Relaxed surfaces of Ni8Cu3ZnGe5Ga2 (P1)

Miller indices refer to the conventional cell with roughly a = 7.7 Å, b = 4.9 Å, c = 7.6 Å, alpha = 90.0°, beta = 120.3°, gamma = 90.0°. A slab's termination, or an adsorbate's site, needn't be the most stable one. Unless it was free, the lattice is the bulk crystal's, which may come from another functional.

A (10-1) slab (6 Cu, 4 Ga, 10 Ge, 16 Ni and 2 Zn atoms), relaxed in r2SCAN with the first 19 atoms held:
38
Lattice="4.9241 0 0 -0.038 7.611 0 0 0 27.268" pbc="T T F"
Ge 4.89 3.841 6.244
Cu 1.184 1.91 7.028
Cu 3.703 1.904 7.034
Ni 1.183 5.58 7.105
Ni 3.668 5.583 7.091
Ge 2.434 7.45 7.829
Ni -0.034 7.557 7.949
Ge 2.431 3.887 8.086
Ga 4.859 5.45 9.101
Ni 2.43 1.797 9.155
Zn 4.886 1.915 9.387
Ni 3.632 3.748 10.306
Ni 1.247 3.752 10.296
Cu 1.163 7.529 10.279
Ni 3.61 7.503 10.296
Ge 2.448 5.61 11.312
Ni -0.017 5.624 11.415
Ge 2.489 1.88 11.473
Ga -0.011 3.402 12.317
Ge 4.841 0.089 12.426
Ni 1.225 1.703 13.539
Cu 1.207 5.644 13.536
Cu 3.64 5.574 13.538
Ni 3.659 1.726 13.575
Ge 2.472 3.49 14.746
Ni 0.008 3.675 14.702
Ge 2.438 0.106 14.856
Ga 4.899 1.462 15.631
Ni 2.386 5.599 15.725
Zn 4.851 5.86 15.692
Ni 3.605 3.748 16.989
Cu 1.133 3.766 16.995
Ni 1.2 7.518 17.053
Ni 3.615 7.499 17.056
Ge 2.46 1.825 17.867
Ni 4.902 1.831 17.903
Ge 2.426 5.644 18.137
Ga 4.877 5.66 18.257

A (10-1) slab (6 Cu, 4 Ga, 10 Ge, 16 Ni and 2 Zn atoms), relaxed in r2SCAN with the first 19 atoms held:
38
Lattice="4.9241 0 0 -0.038 7.611 0 0 0 27.268" pbc="T T F"
Ga 4.888 5.652 6.496
Ge 2.436 5.62 6.638
Ge 2.467 1.805 6.926
Ni 4.91 1.807 6.879
Ni 1.211 7.5 7.743
Ni 3.62 7.48 7.732
Cu 1.138 3.742 7.794
Ni 3.61 3.722 7.8
Ni 2.395 5.571 9.038
Zn 4.86 5.822 9.049
Ga 4.899 1.451 9.148
Ge 2.443 0.056 9.984
Ge 2.462 3.478 10.085
Ni -0.005 3.667 10.096
Ni 1.226 1.695 11.232
Ni 3.66 1.712 11.202
Cu 1.206 5.631 11.2
Cu 3.655 5.599 11.192
Ge 4.85 0.061 12.317
Ga -0.014 3.383 12.459
Ge 2.479 1.82 13.285
Ni -0.02 5.612 13.327
Ge 2.442 5.617 13.452
Ni 3.608 3.746 14.45
Ni 1.239 3.766 14.482
Ni 3.612 7.484 14.496
Cu 1.166 7.479 14.571
Zn 4.879 1.912 15.372
Ni 2.423 1.8 15.603
Ga 4.828 5.443 15.66
Ge 2.416 3.884 16.681
Ni 4.867 7.554 16.834
Ge 2.419 7.454 16.954
Cu 1.172 1.908 17.734
Cu 3.688 1.907 17.73
Ni 1.164 5.577 17.655
Ni 3.65 5.578 17.679
Ge 4.879 3.838 18.522

A (10-1) slab with H added as an adsorbate (12 Cu, 8 Ga, 20 Ge, 1 H, 32 Ni and 4 Zn atoms), relaxed in r2SCAN with the first 38 atoms held:
77
Lattice="4.8861 7.611 0 -4.9621 7.611 0 0 0 27.268" pbc="T T F"
Ge -0.035 3.841 6.244
Ge -0.073 11.452 6.244
Cu -1.221 1.904 7.034
Cu 1.184 1.91 7.028
Cu -1.259 9.515 7.034
Cu 1.146 9.521 7.028
Ni -1.257 5.583 7.091
Ni 1.183 5.58 7.105
Ni -1.295 13.194 7.091
Ni 1.145 13.191 7.105
Ge -2.49 7.45 7.829
Ge 2.434 7.45 7.829
Ni -0.034 7.557 7.949
Ni -0.072 15.168 7.949
Ge -2.493 3.887 8.086
Ge 2.431 3.887 8.086
Ga -0.065 5.45 9.101
Ga -0.103 13.061 9.101
Ni -2.532 9.408 9.155
Ni 2.392 9.408 9.155
Zn -0.038 1.915 9.387
Zn -0.076 9.526 9.387
Ni -1.292 3.748 10.306
Ni 1.247 3.752 10.296
Cu -3.761 7.529 10.279
Ni -1.314 7.503 10.296
Cu 1.163 7.529 10.279
Ni 3.61 7.503 10.296
Ni -1.33 11.359 10.306
Ni 1.209 11.363 10.296
Ge -2.476 5.61 11.312
Ge 2.448 5.61 11.312
Ni -0.017 5.624 11.415
Ni -0.055 13.235 11.415
Ge -2.473 9.491 11.473
Ge 2.451 9.491 11.473
Ga -0.011 3.402 12.317
Ga -0.049 11.013 12.317
Ge -0.121 7.679 12.449
Ge 4.803 7.687 12.427
Ni -3.738 9.298 13.528
Ni 1.186 9.307 13.54
Cu -1.333 13.187 13.54
Cu 1.177 13.249 13.534
Cu -1.267 5.558 13.573
Cu 1.187 5.616 13.571
Ni -1.307 9.332 13.566
Ni 3.621 9.329 13.557
Ni 0.013 3.63 14.705
Ge 2.433 11.082 14.737
Ni -0.032 11.299 14.678
Ge -2.55 7.667 14.79
Ge 2.438 7.658 14.762
Ge -2.499 11.084 14.75
Ga -0.023 1.394 15.612
Ga -0.088 9.167 15.646
Ni -2.541 5.561 15.742
Zn -0.114 13.431 15.706
Ni 2.379 5.571 15.753
Zn -0.082 5.718 15.891
Ni -1.348 7.534 16.897
Ni 1.229 7.567 16.852
Ni -1.35 3.68 16.972
Cu 1.151 3.76 17.028
Ni -1.354 11.31 17.008
Cu 1.07 11.335 17.041
Ni -3.733 7.471 17.059
Ni 3.62 7.457 17.054
Ge 2.41 9.381 17.837
Ni -0.027 1.808 17.894
Ge -2.511 9.398 17.859
Ni -0.063 9.323 17.99
Ge -2.318 5.614 18.131
H -0.162 3.408 18.152
Ge 2.316 5.674 18.152
Ga -0.069 13.265 18.261
Ga -0.01 6.865 18.779

A (10-1) slab with H added as an adsorbate (12 Cu, 8 Ga, 20 Ge, 1 H, 32 Ni and 4 Zn atoms), relaxed in r2SCAN with the first 38 atoms held:
77
Lattice="4.8861 7.611 0 -4.9621 7.611 0 0 0 27.268" pbc="T T F"
Ga -0.036 5.652 6.496
Ga -0.074 13.263 6.496
Ge -2.488 5.62 6.638
Ge 2.436 5.62 6.638
Ni -0.014 1.807 6.879
Ge -2.495 9.416 6.926
Ni -0.052 9.418 6.879
Ge 2.429 9.416 6.926
Ni -3.713 7.5 7.743
Ni -1.304 7.48 7.732
Ni 1.211 7.5 7.743
Ni 3.62 7.48 7.732
Ni -1.314 3.722 7.8
Cu 1.138 3.742 7.794
Ni -1.352 11.333 7.8
Cu 1.1 11.353 7.794
Ni -2.529 5.571 9.038
Ni 2.395 5.571 9.038
Zn -0.064 5.822 9.049
Zn -0.102 13.433 9.049
Ga -0.025 1.451 9.148
Ga -0.063 9.062 9.148
Ge -2.519 7.667 9.984
Ge 2.405 7.667 9.984
Ni -0.005 3.667 10.096
Ge -2.5 11.088 10.085
Ge 2.424 11.088 10.085
Ni -0.043 11.278 10.096
Cu -1.269 5.599 11.192
Cu 1.206 5.631 11.2
Ni -3.736 9.306 11.232
Ni -1.302 9.323 11.202
Ni 1.188 9.306 11.232
Ni 3.622 9.323 11.202
Cu -1.307 13.21 11.192
Cu 1.168 13.242 11.2
Ge -0.112 7.672 12.317
Ge 4.812 7.672 12.317
Ga -0.012 3.383 12.46
Ga -0.049 10.992 12.46
Ni -0.017 5.617 13.326
Ge -2.485 9.439 13.281
Ge 2.444 9.436 13.283
Ni -0.057 13.221 13.321
Ge -2.48 5.617 13.457
Ge 2.444 5.617 13.459
Ni -1.352 11.354 14.446
Ni -1.31 3.749 14.451
Ni 1.241 3.77 14.483
Ni -1.31 7.476 14.523
Ni 3.612 7.479 14.499
Ni 1.208 11.374 14.478
Cu -3.756 7.483 14.551
Cu 1.167 7.477 14.581
Zn -0.041 1.908 15.364
Zn -0.079 9.524 15.367
Ni -2.539 9.421 15.596
Ni 2.391 9.419 15.598
Ga -0.093 5.443 15.665
Ga -0.122 13.032 15.654
Ge -2.461 3.886 16.69
Ge 2.392 3.887 16.689
Ni -0.077 15.134 16.814
Ge -2.512 7.433 16.891
Ge 2.458 7.43 16.887
Ni -0.05 7.576 16.852
Cu 1.182 1.859 17.723
Ni -1.257 5.598 17.726
Ni 1.17 5.597 17.699
Cu 3.659 9.465 17.717
Cu -1.274 9.552 17.709
Cu 1.15 9.552 17.714
Ni -1.302 13.174 17.676
Ni 1.142 13.173 17.653
H -0.038 6.688 18.231
Ge -0.037 3.78 18.471
Ge -0.071 11.452 18.542

A (10-1) slab with H added as an adsorbate (12 Cu, 8 Ga, 20 Ge, 1 H, 32 Ni and 4 Zn atoms), relaxed in r2SCAN with the first 38 atoms held:
77
Lattice="4.8861 7.611 0 -4.9621 7.611 0 0 0 27.268" pbc="T T F"
Ge -0.035 3.841 6.244
Ge -0.073 11.452 6.244
Cu -1.221 1.904 7.034
Cu 1.184 1.91 7.028
Cu -1.259 9.515 7.034
Cu 1.146 9.521 7.028
Ni -1.257 5.583 7.091
Ni 1.183 5.58 7.105
Ni -1.295 13.194 7.091
Ni 1.145 13.191 7.105
Ge -2.49 7.45 7.829
Ge 2.434 7.45 7.829
Ni -0.034 7.557 7.949
Ni -0.072 15.168 7.949
Ge -2.493 3.887 8.086
Ge 2.431 3.887 8.086
Ga -0.065 5.45 9.101
Ga -0.103 13.061 9.101
Ni -2.532 9.408 9.155
Ni 2.392 9.408 9.155
Zn -0.038 1.915 9.387
Zn -0.076 9.526 9.387
Ni -1.292 3.748 10.306
Ni 1.247 3.752 10.296
Cu -3.761 7.529 10.279
Ni -1.314 7.503 10.296
Cu 1.163 7.529 10.279
Ni 3.61 7.503 10.296
Ni -1.33 11.359 10.306
Ni 1.209 11.363 10.296
Ge -2.476 5.61 11.312
Ge 2.448 5.61 11.312
Ni -0.017 5.624 11.415
Ni -0.055 13.235 11.415
Ge -2.473 9.491 11.473
Ge 2.451 9.491 11.473
Ga -0.011 3.402 12.317
Ga -0.049 11.013 12.317
Ge -0.12 7.69 12.436
Ge 4.802 7.683 12.444
Cu -1.287 5.599 13.54
Cu 1.215 5.65 13.542
Ni -3.741 9.318 13.522
Ni 1.183 9.302 13.549
Ni -1.308 9.323 13.581
Ni 3.617 9.34 13.562
Cu -1.306 13.222 13.575
Cu 1.155 13.261 13.57
Ni 0.001 3.686 14.706
Ge -2.526 11.139 14.655
Ge 2.451 11.146 14.651
Ni -0.057 11.27 14.656
Ge -2.54 7.724 14.869
Ge 2.407 7.724 14.879
Ga -0.021 1.475 15.61
Ni -2.533 5.613 15.749
Zn -0.065 5.872 15.705
Ga -0.08 9.052 15.669
Ni 2.403 5.603 15.753
Zn -0.105 13.366 15.905
Ni -1.37 11.253 16.827
Cu 1.162 11.255 16.771
Ni -1.296 3.776 17.009
Cu 1.146 3.782 17.018
Ni -3.715 7.522 17.069
Ni -1.3 7.487 17.121
Ni 1.197 7.514 17.108
Ni 3.609 7.523 17.061
Ni -0.017 1.836 17.9
Ge -2.502 9.424 17.851
Ge 2.438 9.446 17.886
Ni -0.04 9.507 17.997
Ge -2.663 5.614 18.143
Ge 2.621 5.632 18.138
H -0.018 0.186 18.165
Ga -0.042 5.636 18.257
Ga -0.08 11.891 18.794

A (10-1) slab with H added as an adsorbate (12 Cu, 8 Ga, 20 Ge, 1 H, 32 Ni and 4 Zn atoms), relaxed in r2SCAN with the first 38 atoms held:
77
Lattice="4.8861 7.611 0 -4.9621 7.611 0 0 0 27.268" pbc="T T F"
Ge -0.035 3.841 6.244
Ge -0.073 11.452 6.244
Cu -1.221 1.904 7.034
Cu 1.184 1.91 7.028
Cu -1.259 9.515 7.034
Cu 1.146 9.521 7.028
Ni -1.257 5.583 7.091
Ni 1.183 5.58 7.105
Ni -1.295 13.194 7.091
Ni 1.145 13.191 7.105
Ge -2.49 7.45 7.829
Ge 2.434 7.45 7.829
Ni -0.034 7.557 7.949
Ni -0.072 15.168 7.949
Ge -2.493 3.887 8.086
Ge 2.431 3.887 8.086
Ga -0.065 5.45 9.101
Ga -0.103 13.061 9.101
Ni -2.532 9.408 9.155
Ni 2.392 9.408 9.155
Zn -0.038 1.915 9.387
Zn -0.076 9.526 9.387
Ni -1.292 3.748 10.306
Ni 1.247 3.752 10.296
Cu -3.761 7.529 10.279
Ni -1.314 7.503 10.296
Cu 1.163 7.529 10.279
Ni 3.61 7.503 10.296
Ni -1.33 11.359 10.306
Ni 1.209 11.363 10.296
Ge -2.476 5.61 11.312
Ge 2.448 5.61 11.312
Ni -0.017 5.624 11.415
Ni -0.055 13.235 11.415
Ge -2.473 9.491 11.473
Ge 2.451 9.491 11.473
Ga -0.011 3.402 12.317
Ga -0.049 11.013 12.317
Ge -0.117 7.699 12.427
Ge 4.802 7.687 12.434
Cu -1.291 5.572 13.525
Cu 1.215 5.631 13.523
Ni -3.74 9.314 13.526
Ni 1.192 9.312 13.54
Ni -1.304 9.336 13.575
Ni 3.625 9.336 13.563
Cu -1.3 13.188 13.567
Cu 1.149 13.26 13.562
Ni -0.001 3.675 14.698
Ge -2.502 11.097 14.713
Ge 2.435 11.097 14.739
Ni -0.017 11.277 14.707
Ge -2.527 7.71 14.845
Ge 2.404 7.711 14.852
Ga -0.026 1.492 15.632
Ga -0.054 9.043 15.624
Ni -2.547 5.59 15.711
Ni 2.392 5.585 15.704
Zn -0.074 5.848 15.676
Zn -0.116 13.346 15.933
Ni -1.375 11.261 16.902
Ni -1.328 3.749 16.996
Cu 1.118 3.768 17.002
Ni -3.704 7.546 17.01
Ni -1.299 7.468 17.05
Ni 3.596 7.533 17.014
Cu 1.086 11.349 17
Ni 1.198 7.473 17.058
Ni -0.028 1.82 17.941
Ge -2.499 9.431 17.859
Ni -0.062 9.405 17.898
Ge 2.401 9.44 17.866
Ge 2.671 5.579 18.073
Ge -2.645 5.656 18.1
Ga -0.03 5.649 18.231
Ga -0.079 14.693 18.97
H -0.082 14.483 20.498

A (10-1) slab (12 Cu, 8 Ga, 20 Ge, 32 Ni and 4 Zn atoms), relaxed in r2SCAN with the first 38 atoms held:
76
Lattice="4.8861 7.611 0 -4.9621 7.611 0 0 0 27.268" pbc="T T F"
Ge -0.035 3.841 6.244
Ge -0.073 11.452 6.244
Cu -1.221 1.904 7.034
Cu 1.184 1.91 7.028
Cu -1.259 9.515 7.034
Cu 1.146 9.521 7.028
Ni -1.257 5.583 7.091
Ni 1.183 5.58 7.105
Ni -1.295 13.194 7.091
Ni 1.145 13.191 7.105
Ge -2.49 7.45 7.829
Ge 2.434 7.45 7.829
Ni -0.034 7.557 7.949
Ni -0.072 15.168 7.949
Ge -2.493 3.887 8.086
Ge 2.431 3.887 8.086
Ga -0.065 5.45 9.101
Ga -0.103 13.061 9.101
Ni -2.532 9.408 9.155
Ni 2.392 9.408 9.155
Zn -0.038 1.915 9.387
Zn -0.076 9.526 9.387
Ni -1.292 3.748 10.306
Ni 1.247 3.752 10.296
Cu -3.761 7.529 10.279
Ni -1.314 7.503 10.296
Cu 1.163 7.529 10.279
Ni 3.61 7.503 10.296
Ni -1.33 11.359 10.306
Ni 1.209 11.363 10.296
Ge -2.476 5.61 11.312
Ge 2.448 5.61 11.312
Ni -0.017 5.624 11.415
Ni -0.055 13.235 11.415
Ge -2.473 9.491 11.473
Ge 2.451 9.491 11.473
Ga -0.011 3.402 12.317
Ga -0.049 11.013 12.317
Ge -0.12 7.682 12.441
Ge 4.807 7.69 12.431
Ni -3.737 9.305 13.536
Ni 1.185 9.305 13.537
Cu -1.334 13.185 13.535
Cu 1.178 13.247 13.528
Cu -1.265 5.567 13.574
Cu 1.186 5.633 13.569
Ni -1.303 9.33 13.565
Ni 3.623 9.333 13.563
Ni 0.019 3.653 14.704
Ge -2.493 11.085 14.743
Ge 2.426 11.082 14.722
Ni -0.033 11.3 14.681
Ge -2.552 7.677 14.801
Ge 2.445 7.668 14.776
Ga -0.029 1.431 15.635
Ni -2.535 5.564 15.727
Ni 2.37 5.571 15.74
Ga -0.088 9.164 15.65
Zn -0.115 13.446 15.688
Zn -0.08 5.719 15.925
Ni -1.338 3.637 16.91
Ni -1.354 7.547 16.917
Ni 1.242 7.584 16.87
Cu 1.122 3.723 17.009
Ni -1.36 11.308 16.996
Cu 1.071 11.33 17.02
Ni 3.618 7.447 17.055
Ni -3.727 7.458 17.053
Ni -0.023 1.774 17.913
Ge -2.536 9.417 17.883
Ge 2.437 9.409 17.871
Ni -0.064 9.328 17.996
Ge -2.276 5.555 18.104
Ge 2.311 5.633 18.13
Ga -0.059 13.244 18.241
Ga 0.001 6.82 18.76

A (10-1) slab with CH3 added as an adsorbate (1 C, 12 Cu, 8 Ga, 20 Ge, 3 H, 32 Ni and 4 Zn atoms), relaxed in r2SCAN with the first 38 atoms held:
80
Lattice="4.8861 7.611 0 -4.9621 7.611 0 0 0 27.268" pbc="T T F"
Ge -0.035 3.841 6.244
Ge -0.073 11.452 6.244
Cu -1.221 1.904 7.034
Cu 1.184 1.91 7.028
Cu -1.259 9.515 7.034
Cu 1.146 9.521 7.028
Ni -1.257 5.583 7.091
Ni 1.183 5.58 7.105
Ni -1.295 13.194 7.091
Ni 1.145 13.191 7.105
Ge -2.49 7.45 7.829
Ge 2.434 7.45 7.829
Ni -0.034 7.557 7.949
Ni -0.072 15.168 7.949
Ge -2.493 3.887 8.086
Ge 2.431 3.887 8.086
Ga -0.065 5.45 9.101
Ga -0.103 13.061 9.101
Ni -2.532 9.408 9.155
Ni 2.392 9.408 9.155
Zn -0.038 1.915 9.387
Zn -0.076 9.526 9.387
Ni -1.292 3.748 10.306
Ni 1.247 3.752 10.296
Cu -3.761 7.529 10.279
Ni -1.314 7.503 10.296
Cu 1.163 7.529 10.279
Ni 3.61 7.503 10.296
Ni -1.33 11.359 10.306
Ni 1.209 11.363 10.296
Ge -2.476 5.61 11.312
Ge 2.448 5.61 11.312
Ni -0.017 5.624 11.415
Ni -0.055 13.235 11.415
Ge -2.473 9.491 11.473
Ge 2.451 9.491 11.473
Ga -0.011 3.402 12.317
Ga -0.049 11.013 12.317
Ge -0.117 7.698 12.427
Ge 4.801 7.686 12.433
Cu -1.291 5.571 13.525
Cu 1.214 5.628 13.523
Ni -3.741 9.312 13.525
Ni 1.191 9.312 13.539
Ni -1.306 9.335 13.574
Ni 3.624 9.333 13.564
Cu -1.3 13.19 13.568
Cu 1.149 13.262 13.563
Ni -0.003 3.667 14.699
Ge -2.503 11.096 14.714
Ge 2.433 11.098 14.738
Ni -0.02 11.277 14.705
Ge -2.529 7.711 14.848
Ge 2.404 7.711 14.854
Ga -0.023 1.48 15.63
Ga -0.055 9.042 15.622
Ni -2.547 5.591 15.712
Ni 2.395 5.585 15.705
Zn -0.074 5.842 15.678
Zn -0.115 13.347 15.936
Ni -1.375 11.258 16.903
Ni -1.328 3.746 16.994
Cu 1.119 3.767 16.997
Ni -3.704 7.54 17.027
Ni -1.297 7.466 17.049
Ni 3.599 7.529 17.026
Cu 1.084 11.35 17.001
Ni 1.199 7.474 17.054
Ni -0.028 1.826 17.934
Ge -2.497 9.429 17.859
Ni -0.061 9.404 17.897
Ge 2.4 9.44 17.864
Ge -2.635 5.649 18.1
Ge 2.671 5.574 18.072
Ga -0.021 5.648 18.23
Ga -0.082 14.723 19.001
C -0.084 14.513 20.944
H -0.076 13.456 21.207
H -4.086 7.382 21.364
H 3.985 7.368 21.359

A (10-1) slab with CH3 added as an adsorbate (1 C, 12 Cu, 8 Ga, 20 Ge, 3 H, 32 Ni and 4 Zn atoms), relaxed in r2SCAN with the first 38 atoms held:
80
Lattice="4.8861 7.611 0 -4.9621 7.611 0 0 0 27.268" pbc="T T F"
Ga -0.036 5.652 6.496
Ga -0.074 13.263 6.496
Ge -2.488 5.62 6.638
Ge 2.436 5.62 6.638
Ni -0.014 1.807 6.879
Ge -2.495 9.416 6.926
Ni -0.052 9.418 6.879
Ge 2.429 9.416 6.926
Ni -3.713 7.5 7.743
Ni -1.304 7.48 7.732
Ni 1.211 7.5 7.743
Ni 3.62 7.48 7.732
Ni -1.314 3.722 7.8
Cu 1.138 3.742 7.794
Ni -1.352 11.333 7.8
Cu 1.1 11.353 7.794
Ni -2.529 5.571 9.038
Ni 2.395 5.571 9.038
Zn -0.064 5.822 9.049
Zn -0.102 13.433 9.049
Ga -0.025 1.451 9.148
Ga -0.063 9.062 9.148
Ge -2.519 7.667 9.984
Ge 2.405 7.667 9.984
Ni -0.005 3.667 10.096
Ge -2.5 11.088 10.085
Ge 2.424 11.088 10.085
Ni -0.043 11.278 10.096
Cu -1.269 5.599 11.192
Cu 1.206 5.631 11.2
Ni -3.736 9.306 11.232
Ni -1.302 9.323 11.202
Ni 1.188 9.306 11.232
Ni 3.622 9.323 11.202
Cu -1.307 13.21 11.192
Cu 1.168 13.242 11.2
Ge -0.112 7.672 12.317
Ge 4.812 7.672 12.317
Ga -0.013 3.382 12.456
Ga -0.052 10.992 12.468
Ni -0.018 5.615 13.324
Ge -2.491 9.439 13.286
Ge 2.447 9.434 13.286
Ni -0.054 13.225 13.315
Ge -2.482 5.612 13.453
Ge 2.446 5.612 13.453
Ni -1.31 3.745 14.448
Ni 1.235 3.765 14.479
Ni -1.31 7.487 14.493
Ni 3.615 7.484 14.5
Ni -1.353 11.36 14.472
Ni 1.203 11.381 14.505
Cu -3.756 7.475 14.58
Cu 1.17 7.477 14.574
Zn -0.043 1.909 15.378
Zn -0.082 9.522 15.362
Ni -2.539 9.401 15.605
Ni 2.387 9.401 15.605
Ga -0.098 5.458 15.656
Ga -0.132 13.057 15.652
Ge -2.478 3.88 16.68
Ge 2.386 3.881 16.676
Ni -0.058 7.578 16.844
Ni -0.097 15.15 16.844
Ge -2.509 7.465 16.985
Ge 2.419 7.461 16.985
Ni 1.125 13.157 17.641
Cu -1.235 1.9 17.737
Cu 1.169 1.903 17.739
Ni -1.276 5.59 17.673
Ni 1.164 5.588 17.651
Cu -1.265 9.582 17.721
Cu 1.123 9.58 17.725
Ni -1.312 13.154 17.663
Ge -0.047 3.841 18.511
Ge -0.08 11.451 18.726
C -0.075 11.556 20.699
H -0.129 12.596 21.015
H -0.927 11.005 21.095
H 0.844 11.107 21.075

A (001) slab (6 Cu, 4 Ga, 10 Ge, 16 Ni and 2 Zn atoms), relaxed in r2SCAN with the first 19 atoms held:
38
Lattice="4.9241 0 0 -0.0111 7.6735 0 0 0 26.2621" pbc="T T F"
Ge 2.467 1.914 6.234
Ge 2.466 5.756 6.252
Ni 1.276 0.009 6.829
Ni 3.668 0.003 6.834
Ni 1.275 3.827 6.803
Ni 3.684 3.834 6.776
Ga 0.01 5.757 7.504
Ga 4.916 1.913 7.57
Ge 2.509 3.739 8.836
Ge 2.479 0.057 8.969
Ni 0.025 3.86 8.982
Ni 0 7.647 9.022
Cu 1.19 1.916 10.101
Ni 3.637 1.889 10.087
Cu 1.221 5.793 10.115
Cu 3.671 5.77 10.092
Ni 2.42 3.863 11.145
Ge 4.839 0.111 11.317
Zn 4.877 3.794 11.365
Ge 2.484 1.875 12.395
Ge 2.425 5.765 12.479
Ni 3.649 7.65 13.302
Ni 1.209 7.669 13.254
Ni 1.241 3.834 13.431
Ni 3.601 3.82 13.432
Ga 4.908 1.91 14.135
Ga 4.869 5.738 14.193
Ge 2.444 7.575 15.342
Ni 0.044 0.017 15.557
Ni 4.882 3.795 15.573
Ge 2.411 3.878 15.628
Ni 3.571 5.788 16.629
Cu 3.591 1.877 16.743
Cu 1.125 2.015 16.825
Cu 1.09 5.642 16.806
Ni 2.262 7.649 17.55
Ge 4.27 3.937 17.869
Zn 4.736 7.607 17.944

A (001) slab (6 Cu, 4 Ga, 10 Ge, 16 Ni and 2 Zn atoms), relaxed in r2SCAN with the first 19 atoms held:
38
Lattice="4.9241 0 0 -0.0111 7.6735 0 0 0 26.2621" pbc="T T F"
Zn 4.736 7.609 5.816
Ge 4.271 3.934 5.897
Ni 2.26 7.651 6.206
Cu 1.122 2.017 6.94
Cu 3.589 1.877 7.023
Cu 1.09 5.643 6.956
Ni 3.569 5.787 7.129
Ge 2.412 3.879 8.143
Ni 0.037 0.011 8.204
Ni 4.882 3.802 8.194
Ge 2.442 7.574 8.413
Ga 4.902 1.909 9.626
Ga 4.871 5.74 9.59
Ni 1.236 3.831 10.34
Ni 3.621 3.82 10.338
Ni 1.203 7.669 10.487
Ni 3.638 7.652 10.458
Ge 2.421 5.766 11.275
Ge 2.478 1.872 11.365
Ge 4.843 0.109 12.449
Zn 4.875 3.792 12.384
Ni 2.413 3.864 12.618
Cu 1.227 5.798 13.647
Cu 1.191 1.912 13.663
Ni 3.645 1.885 13.672
Cu 3.68 5.77 13.666
Ni 0.004 7.646 14.743
Ge 2.484 0.057 14.794
Ni 0.032 3.86 14.773
Ge 2.515 3.737 14.924
Ga -0.003 1.914 16.191
Ga 0.015 5.756 16.257
Ni 1.281 0.008 16.934
Ni 3.673 0.003 16.929
Ni 1.281 3.827 16.956
Ni 3.69 3.833 16.982
Ge 2.472 1.914 17.526
Ge 2.471 5.755 17.508

A (001) slab with H added as an adsorbate (12 Cu, 8 Ga, 20 Ge, 1 H, 32 Ni and 4 Zn atoms), relaxed in r2SCAN with the first 38 atoms held:
77
Lattice="4.913 7.6735 0 -4.9352 7.6735 0 0 0 26.2621" pbc="T T F"
Ge -2.468 9.587 6.234
Ge 2.456 9.587 6.234
Ge -2.458 5.756 6.252
Ge 2.466 5.756 6.252
Ni -1.24 3.834 6.776
Ni 1.275 3.827 6.803
Ni -3.659 7.682 6.829
Ni -1.267 7.677 6.834
Ni 1.265 7.682 6.829
Ni 3.657 7.677 6.834
Ni -1.251 11.507 6.776
Ni 1.264 11.501 6.803
Ga 0.01 5.757 7.504
Ga -0.002 13.431 7.504
Ga -0.008 1.913 7.57
Ga -0.019 9.587 7.57
Ge -2.426 11.413 8.836
Ge 2.498 11.413 8.836
Ni 0.025 3.86 8.982
Ni 0 7.647 9.022
Ge -2.456 7.73 8.969
Ge 2.468 7.73 8.969
Ni 0.014 11.534 8.982
Ni -0.011 15.32 9.022
Cu 1.19 1.916 10.101
Cu -3.703 5.793 10.115
Cu -1.253 5.77 10.092
Cu 1.221 5.793 10.115
Cu 3.671 5.77 10.092
Ni -1.298 9.562 10.087
Cu 1.179 9.59 10.101
Ni 3.626 9.562 10.087
Ni 2.42 3.863 11.145
Ni 2.409 11.536 11.145
Ge -0.096 7.784 11.317
Ge 4.828 7.784 11.317
Zn -0.047 3.794 11.365
Zn -0.058 11.468 11.365
Ge 2.471 9.545 12.408
Ge -2.452 9.558 12.41
Ge -2.504 5.756 12.495
Ge 2.427 5.756 12.501
Ni -3.716 7.67 13.246
Ni -1.279 7.65 13.285
Ni 3.651 7.645 13.314
Ni 1.205 7.668 13.261
Ni -1.324 3.809 13.422
Ni 1.243 3.826 13.434
Ni -1.325 11.491 13.44
Ni 1.229 11.495 13.428
Ga -0.018 1.91 14.14
Ga -0.057 5.73 14.161
Ga -0.032 9.578 14.155
Ga -0.048 13.407 14.191
Ge -2.466 7.596 15.332
Ge 2.427 7.575 15.345
Ni -0.069 3.814 15.573
Ge 2.411 3.885 15.613
Ni -4.863 7.678 15.552
Ni -0.021 7.655 15.551
Ni -0.021 11.478 15.59
Ge 2.406 11.521 15.62
Ni 3.579 5.797 16.599
Cu -1.342 9.551 16.726
Cu 3.592 9.557 16.728
Cu 1.137 2.006 16.824
Ni -1.347 5.702 16.777
Cu 1.107 5.66 16.79
Cu 1.125 9.646 16.768
Cu 1.064 13.292 16.879
Ni -2.653 7.637 17.555
Ni 2.281 7.652 17.555
Ge -0.391 3.853 17.897
Zn -0.161 7.634 17.938
Zn 4.729 7.633 17.934
Ge -0.747 11.61 17.86
H -2.475 6.056 17.962
